Relaxed crystal structures

NbOF3 (Cc), relaxed in r2SCAN:
{"group": "Cc", "cell": {"a": 5.866, "b": 9.328, "c": 5.959, "beta": 122.69}, "sites": [["Nb", "4a", 0.991, 0.8945, 0.032], ["O", "4a", 0.1155, 0.0172, 0.3105], ["F", "4a", 0.8066, 0.7385, 0.687], ["F", "4a", 0.8267, 0.7594, 0.1307], ["F", "4a", 0.6605, 0.9863, 0.8101]]}

NaNbO3 (Pc), relaxed in r2SCAN:
{"group": "Pc", "cell": {"a": 15.603, "b": 5.49, "c": 5.568, "beta": 89.24}, "sites": [["Na", "2a", 0.005, 0.7399, 0.052], ["Na", "2a", 0.2595, 0.7486, 0.0511], ["Na", "2a", 0.5092, 0.7508, 0.0553], ["Na", "2a", 0.755, 0.7459, 0.0137], ["Nb", "2a", 0.1296, 0.7519, 0.5299], ["Nb", "2a", 0.3794, 0.7491, 0.5345], ["Nb", "2a", 0.6297, 0.7509, 0.5356], ["Nb", "2a", 0.8804, 0.7581, 0.533], ["O", "2a", -0.0013, 0.8213, 0.4871], ["O", "2a", 0.2484, 0.681, 0.4961], ["O", "2a", 0.4984, 0.8185, 0.5015], ["O", "2a", 0.7486, 0.6826, 0.5177], ["O", "2a", 0.1044, 0.4644, 0.283], ["O", "2a", 0.1398, 0.0395, 0.7097], ["O", "2a", 0.3894, 0.5383, 0.2167], ["O", "2a", 0.355, 0.9659, 0.7882], ["O", "2a", 0.6057, 0.4639, 0.2949], ["O", "2a", 0.64, 0.0401, 0.7198], ["O", "2a", 0.8912, 0.4644, 0.2907], ["O", "2a", 0.8558, 0.0346, 0.7261]]}

NaNbO3 (Pc), relaxed in PBEsol:
{"group": "Pc", "cell": {"a": 15.601, "b": 5.489, "c": 5.554, "beta": 89.37}, "sites": [["Na", "2a", 0.005, 0.7411, 0.05], ["Na", "2a", 0.2587, 0.7489, 0.0479], ["Na", "2a", 0.5084, 0.7507, 0.0511], ["Na", "2a", 0.7548, 0.7457, 0.0167], ["Nb", "2a", 0.1296, 0.7515, 0.5302], ["Nb", "2a", 0.3794, 0.7493, 0.534], ["Nb", "2a", 0.6297, 0.7507, 0.5346], ["Nb", "2a", 0.8803, 0.7573, 0.5327], ["O", "2a", -0.0006, 0.8168, 0.4914], ["O", "2a", 0.2491, 0.6849, 0.4996], ["O", "2a", 0.4991, 0.8145, 0.5045], ["O", "2a", 0.7492, 0.6864, 0.5184], ["O", "2a", 0.1061, 0.467, 0.285], ["O", "2a", 0.1394, 0.0376, 0.7158], ["O", "2a", 0.389, 0.5366, 0.2218], ["O", "2a", 0.3566, 0.9684, 0.7892], ["O", "2a", 0.6072, 0.4664, 0.2952], ["O", "2a", 0.6394, 0.0384, 0.7241], ["O", "2a", 0.8904, 0.4668, 0.2914], ["O", "2a", 0.8572, 0.034, 0.729]]}
